Relaxed structures from a DFT study of SiH2Cl2 adsorbed on bare cubic TaN(100), distorted

They can include metastable forms and reference structures, such as a clean host or a free molecule. Learned potentials proposed many of the starting structures, and made any amorphous part.

A slab (Cl2H2N48SiTa48), relaxed in r2SCAN+rVV10 with the first 32 atoms held:
101
Lattice="12.4087 0 0 0 12.4087 0 0 0 26" pbc="T T F"
N 0 0 5
N 3.102 0 5
N 6.204 0 5
N 9.306 0 5
Ta 1.551 1.551 5
Ta 4.653 1.551 5
Ta 7.755 1.551 5
Ta 10.858 1.551 5
N 0 3.102 5
N 3.102 3.102 5
N 6.204 3.102 5
N 9.306 3.102 5
Ta 1.551 4.653 5
Ta 4.653 4.653 5
Ta 7.755 4.653 5
Ta 10.858 4.653 5
N 0 6.204 5
N 3.102 6.204 5
N 6.204 6.204 5
N 9.306 6.204 5
Ta 1.551 7.755 5
Ta 4.653 7.755 5
Ta 7.755 7.755 5
Ta 10.858 7.755 5
N 0 9.306 5
N 3.102 9.306 5
N 6.204 9.306 5
N 9.306 9.306 5
Ta 1.551 10.858 5
Ta 4.653 10.858 5
Ta 7.755 10.858 5
Ta 10.858 10.858 5
Ta 9.163 0.002 7.12
N 4.601 1.376 7.095
N 10.855 1.382 7.145
N 1.6 1.748 7.096
Ta 9.45 3.104 7.112
N 1.592 4.474 7.101
N 4.617 4.849 7.106
N 10.852 4.822 7.139
Ta 9.172 6.207 7.113
N 4.623 7.562 7.099
N 10.858 7.588 7.149
N 1.585 7.941 7.093
N 7.768 7.929 7.135
Ta 3.313 9.282 7.149
Ta 9.452 9.31 7.105
N 1.601 10.666 7.111
N 7.761 10.705 7.146
N 4.594 11.031 7.123
N 10.854 11.034 7.14
Ta 0.151 0.002 7.197
Ta 2.887 0.006 7.164
N 7.753 1.713 7.157
Ta 3.322 3.121 7.155
Ta 6.049 3.099 7.204
Ta 12.321 3.101 7.233
N 7.771 4.485 7.151
Ta 0.153 6.204 7.207
Ta 2.897 6.21 7.162
Ta 6.302 6.205 7.236
Ta 6.058 9.318 7.196
Ta 12.321 9.307 7.233
Ta 6.272 0.009 7.257
Ta 7.641 1.457 9.242
Ta 1.432 1.612 9.216
Ta 10.98 1.656 9.24
Ta 10.978 4.537 9.234
Ta 1.429 4.589 9.219
Ta 4.777 4.739 9.223
Ta 7.632 4.777 9.246
Ta 7.633 7.645 9.234
Ta 4.766 7.682 9.218
Ta 1.439 7.815 9.214
Ta 10.985 7.865 9.243
Ta 10.989 10.743 9.236
Ta 1.437 10.781 9.224
Ta 4.785 10.97 9.227
N 9.324 0.02 9.324
Ta 4.756 1.487 9.321
N 3.119 3.108 9.311
N 9.31 3.092 9.34
N 3.147 9.326 9.34
N 9.317 9.303 9.315
Ta 7.66 10.964 9.333
N 3.067 6.201 9.381
N 9.303 6.207 9.355
N 3.056 12.396 9.353
N 6.262 3.128 9.528
N 6.219 9.298 9.502
N 12.37 6.204 9.559
N 12.374 12.402 9.551
N 0.033 3.101 9.887
N 6.182 6.215 9.909
N 0.034 9.297 9.898
N 6.218 0.026 10.238
Cl 4.487 1.642 11.867
Cl 7.937 10.822 11.886
Si 6.207 0.021 11.987
H 5.32 11.485 12.692
H 7.056 0.938 12.769

A slab (Cl2H2N48SiTa48), relaxed in r2SCAN+rVV10 with the first 32 atoms held:
101
Lattice="12.4087 0 0 0 12.4087 0 0 0 26" pbc="T T F"
N 0 0 5
N 3.102 0 5
N 6.204 0 5
N 9.306 0 5
Ta 1.551 1.551 5
Ta 4.653 1.551 5
Ta 7.755 1.551 5
Ta 10.858 1.551 5
N 0 3.102 5
N 3.102 3.102 5
N 6.204 3.102 5
N 9.306 3.102 5
Ta 1.551 4.653 5
Ta 4.653 4.653 5
Ta 7.755 4.653 5
Ta 10.858 4.653 5
N 0 6.204 5
N 3.102 6.204 5
N 6.204 6.204 5
N 9.306 6.204 5
Ta 1.551 7.755 5
Ta 4.653 7.755 5
Ta 7.755 7.755 5
Ta 10.858 7.755 5
N 0 9.306 5
N 3.102 9.306 5
N 6.204 9.306 5
N 9.306 9.306 5
Ta 1.551 10.858 5
Ta 4.653 10.858 5
Ta 7.755 10.858 5
Ta 10.858 10.858 5
Ta 2.913 0.01 7.149
N 10.851 1.347 7.127
N 1.585 1.729 7.111
N 7.807 1.697 7.1
Ta 3.312 3.106 7.12
Ta 9.49 3.086 7.126
N 1.593 4.455 7.101
N 7.83 4.512 7.116
N 4.655 4.825 7.135
N 10.835 4.838 7.141
Ta 2.912 6.184 7.15
Ta 9.16 6.258 7.137
N 4.637 7.554 7.113
N 1.604 7.914 7.109
N 7.731 7.946 7.103
Ta 3.287 9.304 7.137
Ta 9.464 9.268 7.115
N 1.616 10.687 7.103
N 7.77 10.659 7.116
N 4.629 11.059 7.127
Ta 9.145 12.379 7.132
N 4.661 1.378 7.159
Ta 6.153 3.097 7.236
Ta 12.321 3.097 7.223
Ta 0.146 6.199 7.207
N 10.885 7.58 7.159
Ta 6.063 9.309 7.231
Ta 12.34 9.301 7.227
N 10.838 10.998 7.153
Ta 0.14 12.389 7.202
Ta 6.35 0.009 7.255
Ta 6.33 6.185 7.252
Ta 1.44 1.602 9.216
Ta 10.971 1.655 9.228
Ta 1.446 4.599 9.212
Ta 7.638 4.585 9.235
Ta 10.976 4.558 9.237
Ta 7.699 7.686 9.203
Ta 1.452 7.842 9.229
Ta 4.759 7.814 9.21
Ta 1.446 10.769 9.221
Ta 4.744 10.788 9.216
Ta 7.668 10.927 9.206
N 3.095 0.016 9.31
Ta 4.767 1.624 9.251
Ta 7.663 1.582 9.329
Ta 4.748 4.59 9.335
N 3.094 6.2 9.297
N 9.283 6.17 9.327
Ta 11.024 7.872 9.257
Ta 11.016 10.735 9.254
N 9.307 12.404 9.296
N 3.104 3.077 9.362
N 9.33 3.114 9.38
N 3.134 9.302 9.437
N 9.335 9.306 9.362
N 6.185 6.212 9.602
N 12.39 6.205 9.561
N 6.125 12.397 9.613
N 12.38 12.404 9.552
N 6.285 9.303 9.653
N 0.032 3.101 9.855
N 0.036 9.305 9.979
N 6.199 3.087 10.243
Cl 7.942 1.467 11.877
Cl 4.443 4.672 11.894
Si 6.192 3.08 11.986
H 5.345 2.136 12.739
H 7.058 4.013 12.731

A slab (Cl2H2N48SiTa48), relaxed in r2SCAN+rVV10 with the first 32 atoms held:
101
Lattice="12.4087 0 0 0 12.4087 0 0 0 26" pbc="T T F"
N 0 0 5
N 3.102 0 5
N 6.204 0 5
N 9.306 0 5
Ta 1.551 1.551 5
Ta 4.653 1.551 5
Ta 7.755 1.551 5
Ta 10.858 1.551 5
N 0 3.102 5
N 3.102 3.102 5
N 6.204 3.102 5
N 9.306 3.102 5
Ta 1.551 4.653 5
Ta 4.653 4.653 5
Ta 7.755 4.653 5
Ta 10.858 4.653 5
N 0 6.204 5
N 3.102 6.204 5
N 6.204 6.204 5
N 9.306 6.204 5
Ta 1.551 7.755 5
Ta 4.653 7.755 5
Ta 7.755 7.755 5
Ta 10.858 7.755 5
N 0 9.306 5
N 3.102 9.306 5
N 6.204 9.306 5
N 9.306 9.306 5
Ta 1.551 10.858 5
Ta 4.653 10.858 5
Ta 7.755 10.858 5
Ta 10.858 10.858 5
Ta 9.162 0.035 7.123
N 4.691 1.371 7.054
N 10.887 1.366 7.105
N 7.721 1.736 7.129
N 1.482 1.756 7.067
Ta 3.251 3.061 7.144
Ta 9.436 3.079 7.129
N 1.541 4.434 7.088
N 7.766 4.477 7.146
N 4.594 4.797 7.106
N 10.823 4.838 7.12
Ta 9.145 6.209 7.108
N 4.612 7.567 7.097
N 10.861 7.579 7.143
N 1.647 7.922 7.103
N 7.776 7.942 7.135
Ta 3.353 9.319 7.149
Ta 9.495 9.301 7.099
N 1.672 10.706 7.109
N 7.816 10.685 7.127
N 10.838 11.034 7.15
N 4.615 11.072 7.11
Ta 2.937 0.089 7.192
Ta 6.02 3.109 7.231
Ta 2.9 6.145 7.171
Ta 0.154 6.2 7.216
Ta 6.297 6.211 7.213
Ta 6.087 9.326 7.181
Ta 12.358 9.31 7.2
Ta 0.162 12.39 7.217
Ta 6.322 12.403 7.225
Ta 12.253 3.117 7.257
Ta 1.472 1.434 9.233
Ta 7.642 1.456 9.228
Ta 10.901 1.65 9.203
Ta 10.934 4.563 9.209
Ta 4.838 4.832 9.242
Ta 7.645 4.781 9.237
Ta 4.783 7.7 9.213
Ta 7.645 7.662 9.235
Ta 1.436 7.856 9.222
Ta 11.001 7.885 9.244
Ta 1.434 10.747 9.224
Ta 11.008 10.734 9.247
Ta 4.772 10.93 9.217
Ta 7.668 10.963 9.226
Ta 4.77 1.476 9.254
Ta 1.441 4.735 9.287
N 9.3 6.226 9.347
N 3.153 9.301 9.347
N 9.332 9.312 9.337
N 9.306 -0.001 9.368
N 9.282 3.116 9.378
N 3.107 6.269 9.362
N 3.092 12.324 9.397
N 6.242 3.128 9.524
N 12.333 6.239 9.523
N 6.261 9.322 9.549
N 12.346 12.385 9.534
N 0.057 3.073 9.56
N 3.156 3.163 9.654
N 6.218 12.384 9.852
N 6.223 6.247 9.953
N 0.025 9.303 9.986
H 4.397 1.684 11.199
Si 3.328 2.858 11.34
Cl 1.7 4.709 11.783
Cl 1.806 1.479 11.926
H 4.101 3.549 12.389

A slab (Cl2H2N48SiTa48), relaxed in r2SCAN+rVV10 with the first 32 atoms held:
101
Lattice="12.4087 0 0 0 12.4087 0 0 0 26" pbc="T T F"
N 0 0 5
N 3.102 0 5
N 6.204 0 5
N 9.306 0 5
Ta 1.551 1.551 5
Ta 4.653 1.551 5
Ta 7.755 1.551 5
Ta 10.858 1.551 5
N 0 3.102 5
N 3.102 3.102 5
N 6.204 3.102 5
N 9.306 3.102 5
Ta 1.551 4.653 5
Ta 4.653 4.653 5
Ta 7.755 4.653 5
Ta 10.858 4.653 5
N 0 6.204 5
N 3.102 6.204 5
N 6.204 6.204 5
N 9.306 6.204 5
Ta 1.551 7.755 5
Ta 4.653 7.755 5
Ta 7.755 7.755 5
Ta 10.858 7.755 5
N 0 9.306 5
N 3.102 9.306 5
N 6.204 9.306 5
N 9.306 9.306 5
Ta 1.551 10.858 5
Ta 4.653 10.858 5
Ta 7.755 10.858 5
Ta 10.858 10.858 5
N 10.976 11.015 7.03
N 4.628 1.344 7.104
N 10.825 1.389 7.128
N 1.627 1.745 7.109
N 7.823 1.658 7.139
Ta 3.326 3.087 7.147
Ta 9.462 3.136 7.107
N 1.6 4.48 7.116
N 7.747 4.468 7.15
N 4.61 4.826 7.108
Ta 2.882 6.221 7.141
Ta 9.145 6.186 7.11
N 4.576 7.566 7.113
N 10.802 7.652 7.128
N 7.778 7.929 7.135
N 1.563 7.965 7.097
Ta 3.289 9.332 7.146
N 1.543 10.669 7.105
N 7.645 10.693 7.09
N 4.654 11.051 7.1
Ta 0.181 0.006 7.198
Ta 6.077 3.073 7.208
Ta 12.332 3.121 7.219
N 10.858 4.851 7.16
Ta 0.124 6.231 7.22
Ta 6.277 6.199 7.223
Ta 6.03 9.289 7.204
Ta 9.402 9.43 7.164
Ta 9.222 12.28 7.161
Ta 2.893 12.382 7.153
Ta 12.303 9.344 7.331
Ta 6.317 12.399 7.301
Ta 7.67 1.462 9.23
Ta 4.745 1.554 9.207
Ta 1.425 1.657 9.222
Ta 10.993 1.69 9.232
Ta 1.431 4.577 9.238
Ta 4.769 4.73 9.229
Ta 7.631 4.77 9.246
Ta 7.615 7.639 9.237
Ta 1.463 7.718 9.206
Ta 4.768 7.654 9.225
Ta 10.925 7.824 9.219
Ta 4.745 10.859 9.205
N 3.094 0.041 9.305
N 9.341 0.069 9.349
Ta 10.982 4.548 9.254
N 9.239 9.238 9.343
N 3.137 9.279 9.32
Ta 10.877 10.793 9.33
Ta 7.697 10.943 9.301
N 3.136 3.118 9.377
N 9.317 3.115 9.35
N 3.065 6.182 9.389
N 9.293 6.199 9.361
Ta 1.459 10.851 9.371
N 12.362 0.04 9.462
N 6.213 9.283 9.523
N 6.253 3.109 9.574
N 12.358 6.197 9.597
N 0.034 9.262 9.626
N 6.132 0.019 9.711
N 0.018 3.116 9.949
N 6.18 6.194 9.936
Cl 1.657 10.959 11.761
Si 10.333 10.714 11.899
Cl 8.089 10.905 11.87
H 10.428 9.464 12.711
H 10.611 11.823 12.856

A slab (Cl2H2N48SiTa48), relaxed in r2SCAN+rVV10 with the first 32 atoms held:
101
Lattice="12.4087 0 0 0 12.4087 0 0 0 26" pbc="T T F"
N 0 0 5
N 3.102 0 5
N 6.204 0 5
N 9.306 0 5
Ta 1.551 1.551 5
Ta 4.653 1.551 5
Ta 7.755 1.551 5
Ta 10.858 1.551 5
N 0 3.102 5
N 3.102 3.102 5
N 6.204 3.102 5
N 9.306 3.102 5
Ta 1.551 4.653 5
Ta 4.653 4.653 5
Ta 7.755 4.653 5
Ta 10.858 4.653 5
N 0 6.204 5
N 3.102 6.204 5
N 6.204 6.204 5
N 9.306 6.204 5
Ta 1.551 7.755 5
Ta 4.653 7.755 5
Ta 7.755 7.755 5
Ta 10.858 7.755 5
N 0 9.306 5
N 3.102 9.306 5
N 6.204 9.306 5
N 9.306 9.306 5
Ta 1.551 10.858 5
Ta 4.653 10.858 5
Ta 7.755 10.858 5
Ta 10.858 10.858 5
N 4.785 11.007 7.033
N 4.639 1.361 7.146
N 10.814 1.35 7.111
N 1.61 1.635 7.146
N 7.835 1.749 7.111
Ta 3.259 3.091 7.109
N 7.806 4.483 7.106
N 4.637 4.828 7.149
N 10.81 4.823 7.102
Ta 2.938 6.188 7.108
N 4.585 7.641 7.116
N 10.79 7.554 7.101
N 1.567 7.928 7.111
N 7.745 7.962 7.094
Ta 3.196 9.436 7.135
N 7.732 10.649 7.079
N 1.432 10.704 7.119
N 10.835 11.027 7.119
Ta 6.381 0.009 7.216
Ta 6.121 3.105 7.215
Ta 9.54 3.084 7.151
Ta 12.283 3.066 7.193
N 1.56 4.452 7.153
Ta 0.079 6.184 7.211
Ta 6.328 6.242 7.231
Ta 9.068 6.241 7.15
Ta 9.488 9.307 7.153
Ta 12.224 9.289 7.182
Ta 3.03 12.274 7.168
Ta 9.117 12.385 7.156
Ta 6.061 9.273 7.335
Ta 0.08 12.398 7.286
Ta 10.976 1.472 9.234
Ta 4.789 1.676 9.246
Ta 7.64 1.663 9.228
Ta 4.77 4.534 9.245
Ta 7.625 4.584 9.225
Ta 1.411 4.748 9.246
Ta 10.971 4.726 9.219
Ta 1.395 7.608 9.217
Ta 10.97 7.64 9.216
Ta 10.982 10.924 9.233
Ta 7.746 10.955 9.184
Ta 1.457 1.419 9.252
N 3.111 3.099 9.347
N 9.339 3.114 9.35
N 9.295 6.146 9.337
N 3.056 6.188 9.336
Ta 4.703 7.907 9.312
N 2.978 9.255 9.25
N 9.356 9.307 9.303
Ta 4.71 10.779 9.32
Ta 1.477 10.924 9.293
N 3.132 0.031 9.385
N 9.291 0.041 9.432
Ta 7.676 7.731 9.372
N 6.187 0.024 9.537
N 0.042 3.076 9.542
N 6.105 6.199 9.515
N 12.392 9.284 9.483
N 6.36 9.363 9.55
N 12.387 0.004 9.884
N 6.226 3.113 9.939
N 12.379 6.176 9.939
H 4.228 8.22 11.337
Si 4.176 9.798 11.616
Cl 7.868 7.657 11.761
Cl 2.043 10.255 11.93
H 4.604 9.727 13.042

A slab (Cl2H2N48SiTa48), relaxed in rev-vdW-DF2 with the first 32 atoms held:
101
Lattice="12.4534 0 0 0 12.4534 0 0 0 26.0936" pbc="T T F"
N 0 0 5.018
N 3.113 0 5.018
N 6.226 0 5.018
N 9.339 0 5.018
Ta 1.557 1.557 5.018
Ta 4.67 1.557 5.018
Ta 7.783 1.557 5.018
Ta 10.897 1.557 5.018
N 0 3.113 5.018
N 3.113 3.113 5.018
N 6.226 3.113 5.018
N 9.339 3.113 5.018
Ta 1.557 4.67 5.018
Ta 4.67 4.67 5.018
Ta 7.783 4.67 5.018
Ta 10.897 4.67 5.018
N 0 6.226 5.018
N 3.113 6.226 5.018
N 6.226 6.226 5.018
N 9.339 6.226 5.018
Ta 1.557 7.783 5.018
Ta 4.67 7.783 5.018
Ta 7.783 7.783 5.018
Ta 10.897 7.783 5.018
N 0 9.339 5.018
N 3.113 9.339 5.018
N 6.226 9.339 5.018
N 9.339 9.339 5.018
Ta 1.557 10.897 5.018
Ta 4.67 10.897 5.018
Ta 7.783 10.897 5.018
Ta 10.897 10.897 5.018
N 4.636 1.404 7.123
N 1.58 1.751 7.149
N 4.664 4.85 7.148
N 10.88 4.841 7.148
N 4.676 7.607 7.143
N 10.888 11.078 7.148
Ta 2.953 0.015 7.189
N 10.888 1.388 7.157
N 7.788 1.716 7.186
Ta 3.295 3.134 7.171
Ta 6.094 3.103 7.246
Ta 9.497 3.115 7.163
Ta 12.343 3.122 7.247
N 1.579 4.51 7.163
N 7.801 4.494 7.172
Ta 2.965 6.24 7.178
Ta 9.194 6.226 7.165
N 10.888 7.617 7.157
N 1.56 7.959 7.157
N 7.803 7.961 7.157
Ta 3.286 9.31 7.167
Ta 9.502 9.345 7.158
Ta 6.11 9.356 7.234
N 1.586 10.717 7.165
N 7.795 10.737 7.161
N 4.621 11.049 7.158
Ta 9.177 12.448 7.171
Ta 0.122 0.005 7.256
Ta 6.291 0.004 7.264
Ta 0.116 6.229 7.258
Ta 6.343 6.226 7.264
Ta 12.341 9.343 7.252
Ta 1.474 1.495 9.263
Ta 7.678 1.481 9.289
Ta 10.979 1.58 9.261
N 3.123 3.122 9.339
Ta 1.457 4.728 9.278
Ta 4.761 4.711 9.261
Ta 10.981 4.654 9.255
Ta 7.692 4.765 9.281
Ta 1.465 7.719 9.272
Ta 4.743 7.749 9.259
Ta 7.684 7.701 9.271
Ta 10.985 7.794 9.264
Ta 1.474 10.939 9.274
Ta 10.984 10.868 9.252
Ta 4.778 10.994 9.277
N 9.358 0.022 9.408
Ta 4.746 1.51 9.364
N 9.346 3.102 9.383
N 9.341 6.232 9.449
N 9.351 9.337 9.361
N 3.153 9.362 9.357
Ta 7.702 10.98 9.368
N 3.092 6.22 9.477
N 6.227 9.332 9.549
N 3.083 12.437 9.462
N 6.275 3.136 9.572
N 0.043 3.11 9.654
N 0.042 9.335 9.661
N 12.411 12.449 9.71
N 6.197 6.234 9.806
N 12.413 6.227 9.756
N 6.235 0.023 10.263
Cl 4.511 1.672 11.907
Cl 7.958 10.844 11.919
Si 6.231 0.024 12.025
H 5.335 11.541 12.748
H 7.098 0.946 12.8

A slab (Cl2H2N48SiTa48), relaxed in vdW-DF2 with the first 32 atoms held:
101
Lattice="12.7711 0 0 0 12.7711 0 0 0 26.7592" pbc="T T F"
N 0 0 5.146
N 3.193 0 5.146
N 6.385 0 5.146
N 9.578 0 5.146
Ta 1.596 1.596 5.146
Ta 4.789 1.596 5.146
Ta 7.981 1.596 5.146
Ta 11.175 1.596 5.146
N 0 3.193 5.146
N 3.193 3.193 5.146
N 6.385 3.193 5.146
N 9.578 3.193 5.146
Ta 1.596 4.789 5.146
Ta 4.789 4.789 5.146
Ta 7.981 4.789 5.146
Ta 11.175 4.789 5.146
N 0 6.385 5.146
N 3.193 6.385 5.146
N 6.385 6.385 5.146
N 9.578 6.385 5.146
Ta 1.596 7.981 5.146
Ta 4.789 7.981 5.146
Ta 7.981 7.981 5.146
Ta 11.175 7.981 5.146
N 0 9.578 5.146
N 3.193 9.578 5.146
N 6.385 9.578 5.146
N 9.578 9.578 5.146
Ta 1.596 11.175 5.146
Ta 4.789 11.175 5.146
Ta 7.981 11.175 5.146
Ta 11.175 11.175 5.146
N 4.744 1.392 7.308
N 11.13 1.5 7.35
N 1.667 1.809 7.313
Ta 9.658 3.333 7.327
N 1.646 4.63 7.334
N 4.748 4.956 7.338
Ta 9.512 6.266 7.332
N 4.733 7.77 7.318
N 8.039 8.092 7.343
N 1.661 8.187 7.312
Ta 9.639 9.746 7.33
N 1.651 11.01 7.342
N 7.854 11.058 7.338
Ta 0.195 0.036 7.403
Ta 2.966 0.018 7.384
N 8.023 1.668 7.361
Ta 3.446 3.182 7.377
Ta 6.204 3.158 7.423
N 7.903 4.635 7.397
N 11.267 4.957 7.38
Ta 0.186 6.423 7.415
Ta 2.957 6.402 7.38
N 11.125 7.905 7.357
Ta 3.435 9.554 7.362
Ta 6.204 9.551 7.405
N 4.745 11.335 7.366
N 11.297 11.329 7.383
Ta 9.526 12.614 7.359
Ta 12.728 3.207 7.503
Ta 6.439 6.378 7.51
Ta 12.735 9.588 7.514
Ta 6.417 0.002 7.553
Ta 7.862 1.483 9.526
Ta 1.438 1.712 9.541
Ta 11.311 1.734 9.535
Ta 7.842 7.84 9.533
Ta 4.942 7.877 9.547
Ta 1.448 8.093 9.541
Ta 11.314 8.134 9.54
N 9.601 0.043 9.592
N 3.187 3.201 9.551
N 9.604 3.186 9.59
Ta 11.323 4.64 9.566
Ta 1.448 4.68 9.552
Ta 4.946 4.926 9.556
Ta 7.836 4.951 9.584
N 3.186 6.383 9.594
N 9.554 6.396 9.602
N 3.22 9.594 9.569
N 9.605 9.587 9.573
Ta 11.347 11.038 9.572
Ta 1.472 11.069 9.554
Ta 4.944 11.311 9.551
Ta 7.904 11.302 9.635
N 3.172 12.759 9.591
Ta 4.901 1.523 9.661
N 12.747 0.004 9.792
N 6.455 3.22 9.778
N 12.729 6.398 9.793
N 6.407 9.573 9.758
N 0.02 3.193 10.289
N 6.374 6.404 10.306
N 0.032 9.574 10.29
N 6.416 0.018 10.617
Cl 4.604 1.744 12.22
Cl 8.195 11.132 12.28
Si 6.474 12.754 12.379
H 7.274 0.968 13.121
H 5.542 11.895 13.121

A slab (Cl2H2N48SiTa48), relaxed in rev-vdW-DF2 with the first 32 atoms held:
101
Lattice="12.4534 0 0 0 12.4534 0 0 0 26.0936" pbc="T T F"
N 0 0 5.018
N 3.113 0 5.018
N 6.226 0 5.018
N 9.339 0 5.018
Ta 1.557 1.557 5.018
Ta 4.67 1.557 5.018
Ta 7.783 1.557 5.018
Ta 10.897 1.557 5.018
N 0 3.113 5.018
N 3.113 3.113 5.018
N 6.226 3.113 5.018
N 9.339 3.113 5.018
Ta 1.557 4.67 5.018
Ta 4.67 4.67 5.018
Ta 7.783 4.67 5.018
Ta 10.897 4.67 5.018
N 0 6.226 5.018
N 3.113 6.226 5.018
N 6.226 6.226 5.018
N 9.339 6.226 5.018
Ta 1.557 7.783 5.018
Ta 4.67 7.783 5.018
Ta 7.783 7.783 5.018
Ta 10.897 7.783 5.018
N 0 9.339 5.018
N 3.113 9.339 5.018
N 6.226 9.339 5.018
N 9.339 9.339 5.018
Ta 1.557 10.897 5.018
Ta 4.67 10.897 5.018
Ta 7.783 10.897 5.018
Ta 10.897 10.897 5.018
N 10.882 1.38 7.148
N 1.547 10.725 7.133
N 7.764 10.716 7.123
N 4.675 11.078 7.146
N 10.935 11.077 7.066
N 4.653 1.385 7.163
N 1.581 1.73 7.159
N 7.829 1.716 7.162
Ta 3.27 3.122 7.163
Ta 9.514 3.125 7.16
N 1.561 4.497 7.171
N 7.794 4.495 7.155
N 4.669 4.841 7.159
N 10.877 4.854 7.159
Ta 2.956 6.218 7.161
Ta 6.342 6.236 7.248
Ta 9.165 6.229 7.174
N 4.642 7.618 7.16
N 10.862 7.623 7.152
N 1.571 7.952 7.153
N 7.799 7.971 7.15
Ta 3.26 9.36 7.166
Ta 9.51 9.378 7.19
Ta 2.95 12.434 7.169
Ta 9.192 12.413 7.187
Ta 6.122 3.105 7.255
Ta 12.331 3.116 7.25
Ta 0.101 6.228 7.257
Ta 6.107 9.346 7.27
Ta 12.319 9.36 7.258
Ta 0.14 12.431 7.285
Ta 6.368 12.452 7.268
Ta 1.482 1.521 9.259
Ta 7.695 1.548 9.268
Ta 4.753 1.62 9.265
Ta 10.975 1.635 9.252
Ta 4.76 4.624 9.266
Ta 1.472 4.728 9.282
Ta 7.71 4.689 9.267
Ta 10.979 4.678 9.271
Ta 1.468 7.697 9.264
Ta 7.707 7.733 9.261
Ta 10.98 7.733 9.258
Ta 4.749 7.8 9.266
Ta 4.744 10.831 9.254
Ta 7.72 10.923 9.33
Ta 10.909 10.879 9.346
N 3.135 0.027 9.376
N 9.328 0.055 9.39
N 3.122 3.122 9.429
N 9.356 3.131 9.432
N 3.113 6.216 9.437
N 3.125 9.314 9.383
N 9.33 9.281 9.382
Ta 1.486 10.96 9.412
N 9.323 6.213 9.461
N 0.02 9.307 9.532
N 6.168 0.014 9.623
N 12.375 0.042 9.577
N 6.255 9.309 9.646
N 0.041 3.131 9.673
N 6.267 3.12 9.721
N 6.194 6.215 9.689
N 12.428 6.215 9.781
Cl 1.618 10.981 11.812
Si 10.392 10.797 11.925
Cl 8.111 10.933 11.895
H 10.503 9.551 12.758
H 10.63 11.934 12.875

A slab (Cl2H2N48SiTa48), relaxed in vdW-DF2 with the first 32 atoms held:
101
Lattice="12.7711 0 0 0 12.7711 0 0 0 26.7592" pbc="T T F"
N 0 0 5.146
N 3.193 0 5.146
N 6.385 0 5.146
N 9.578 0 5.146
Ta 1.596 1.596 5.146
Ta 4.789 1.596 5.146
Ta 7.981 1.596 5.146
Ta 11.175 1.596 5.146
N 0 3.193 5.146
N 3.193 3.193 5.146
N 6.385 3.193 5.146
N 9.578 3.193 5.146
Ta 1.596 4.789 5.146
Ta 4.789 4.789 5.146
Ta 7.981 4.789 5.146
Ta 11.175 4.789 5.146
N 0 6.385 5.146
N 3.193 6.385 5.146
N 6.385 6.385 5.146
N 9.578 6.385 5.146
Ta 1.596 7.981 5.146
Ta 4.789 7.981 5.146
Ta 7.981 7.981 5.146
Ta 11.175 7.981 5.146
N 0 9.578 5.146
N 3.193 9.578 5.146
N 6.385 9.578 5.146
N 9.578 9.578 5.146
Ta 1.596 11.175 5.146
Ta 4.789 11.175 5.146
Ta 7.981 11.175 5.146
Ta 11.175 11.175 5.146
N 11.328 11.293 7.217
N 4.728 1.388 7.311
N 1.665 1.798 7.335
Ta 9.639 3.325 7.328
N 1.648 4.63 7.331
N 4.725 4.959 7.334
Ta 9.501 6.266 7.332
N 4.702 7.784 7.343
N 8.025 8.083 7.349
N 1.606 8.209 7.327
N 1.597 10.993 7.324
N 7.83 11.052 7.313
N 4.752 11.336 7.336
Ta 0.2 0.022 7.398
N 11.122 1.508 7.35
N 8.032 1.673 7.362
Ta 3.436 3.175 7.372
Ta 6.204 3.158 7.416
N 7.884 4.642 7.387
N 11.254 4.954 7.404
Ta 0.168 6.426 7.439
Ta 2.944 6.414 7.363
N 11.126 7.918 7.358
Ta 6.187 9.541 7.394
Ta 3.404 9.575 7.37
Ta 9.631 9.764 7.388
Ta 9.532 12.595 7.386
Ta 2.946 12.762 7.371
Ta 12.726 3.219 7.507
Ta 6.414 6.378 7.51
Ta 6.43 12.766 7.536
Ta 12.705 9.625 7.602
Ta 4.923 1.51 9.544
Ta 7.866 1.454 9.547
Ta 11.313 1.769 9.538
Ta 7.819 7.845 9.54
Ta 1.472 7.984 9.529
Ta 11.231 8.092 9.526
N 3.194 9.588 9.538
Ta 4.956 11.292 9.55
N 3.205 0.012 9.553
N 9.598 0.066 9.62
Ta 1.43 1.757 9.554
N 3.196 3.205 9.595
N 9.602 3.211 9.601
Ta 1.449 4.694 9.559
Ta 11.318 4.651 9.585
Ta 4.92 4.898 9.554
Ta 7.828 4.946 9.576
N 3.159 6.384 9.627
N 9.54 6.395 9.615
Ta 4.931 7.845 9.559
N 9.501 9.511 9.598
Ta 7.889 11.286 9.639
N 12.721 0.053 9.716
Ta 1.492 11.117 9.704
Ta 11.209 11.116 9.655
N 6.43 3.192 9.794
N 12.7 6.392 9.839
N 6.379 9.562 9.754
N 0.005 9.521 9.997
N 6.334 0.048 10.241
N 0.01 3.209 10.319
N 6.356 6.378 10.311
Cl 1.691 11.28 12.135
Cl 8.363 11.147 12.27
Si 10.69 11.073 12.283
H 10.851 9.867 13.146
H 10.913 12.244 13.178
